Relaxed structures from a DFT study of gaseous Hf(EtCp)(NMe2)2; name: bis(dimethylamido)(ethylcyclopentadienyl)hafnium

They can include metastable forms and fragments. An ion may have rearranged or come apart. Learned potentials proposed many of the starting structures.

The neutral form of Hf(EtCp)(NMe2)2 (11 C, 21 H, 1 Hf and 2 N atoms, doublet), relaxed in ωB97X-D3(BJ):
35
pbc="F F F"
Hf -0.525 0.424 0.317
C -1.453 -1.931 0.301
C -0.873 -1.685 -0.976
C 0.279 -2.448 -1.583
C 1.161 -1.623 -2.52
C -1.648 -0.664 -1.59
C -2.678 -0.26 -0.688
C -2.561 -1.071 0.474
H -1.081 -2.659 1.023
H -0.13 -3.315 -2.131
H 0.89 -2.867 -0.766
H 1.983 -2.234 -2.925
H 1.594 -0.76 -1.99
H 0.586 -1.235 -3.376
H -1.469 -0.24 -2.579
H -3.46 0.473 -0.886
H -3.186 -1.002 1.364
C -0.65 -0.429 3.45
N -0.297 0.439 2.351
C 0.387 1.638 2.815
H -1.314 0.08 4.176
H -1.173 -1.326 3.087
H 0.246 -0.766 4.01
H 0.612 2.316 1.972
H 1.347 1.405 3.318
H -0.235 2.213 3.528
C 2.263 1.685 -0.224
N 0.897 1.534 -0.683
C 0.684 2.153 -1.975
H 2.412 1.173 0.741
H 2.541 2.75 -0.085
H 2.989 1.249 -0.94
H -0.365 2.038 -2.295
H 0.898 3.24 -1.952
H 1.327 1.707 -2.762

The cation of Hf(EtCp)(NMe2)2 (11 C, 21 H, 1 Hf and 2 N atoms, charge +1, singlet), relaxed in ωB97X-D3(BJ):
35
pbc="F F F"
Hf -0.045 0.005 0.099
C -1.881 -1.537 0.538
C -1.665 -1.527 -0.871
C -0.814 -2.538 -1.607
C 0.658 -2.154 -1.376
C -2.042 -0.249 -1.354
C -2.438 0.545 -0.244
C -2.351 -0.258 0.928
H -1.698 -2.385 1.201
H -1.036 -2.532 -2.683
H -1.002 -3.555 -1.236
H 1.381 -2.841 -1.837
H 0.935 -2.182 -0.293
H 0.898 -1.164 -1.828
H -1.974 0.086 -2.39
H -2.79 1.576 -0.281
H -2.62 0.051 1.938
C 1.617 1.261 2.401
N 0.804 0.142 1.927
C 0.546 -0.803 3.01
H 2.619 0.92 2.719
H 1.742 2.024 1.62
H 1.137 1.75 3.266
H -0.046 -1.662 2.661
H -0.004 -0.323 3.839
H 1.492 -1.2 3.419
C 1.909 1.505 -1.021
N 0.449 1.541 -1.063
C -0.08 2.562 -1.946
H 2.273 0.676 -0.366
H 2.35 2.426 -0.603
H 2.343 1.324 -2.02
H -1.177 2.531 -1.948
H 0.234 3.568 -1.619
H 0.275 2.417 -2.982

The anion of Hf(EtCp)(NMe2)2 (11 C, 21 H, 1 Hf and 2 N atoms, charge -1, singlet), relaxed in ωB97X-D3(BJ):
35
pbc="F F F"
Hf -0.505 0.434 0.276
C -1.545 -1.929 0.288
C -0.772 -1.669 -0.888
C 0.327 -2.544 -1.434
C 1.341 -1.791 -2.296
C -1.489 -0.643 -1.605
C -2.599 -0.184 -0.799
C -2.631 -1.046 0.345
H -1.259 -2.642 1.065
H -0.12 -3.363 -2.036
H 0.846 -3.02 -0.585
H 2.15 -2.457 -2.643
H 1.778 -0.961 -1.717
H 0.859 -1.357 -3.188
H -1.177 -0.209 -2.557
H -3.393 0.496 -1.1
H -3.328 -0.949 1.18
C -0.831 -0.393 3.425
N -0.31 0.42 2.362
C 0.606 1.417 2.871
H -1.375 0.211 4.187
H -1.535 -1.143 3.036
H -0.028 -0.94 3.972
H 0.988 2.056 2.057
H 1.49 0.963 3.378
H 0.121 2.097 3.607
C 2.293 1.805 -0.543
N 0.877 1.657 -0.725
C 0.39 2.382 -1.873
H 2.632 1.217 0.328
H 2.593 2.866 -0.375
H 2.877 1.447 -1.422
H -0.707 2.276 -1.956
H 0.595 3.474 -1.81
H 0.842 2.021 -2.826
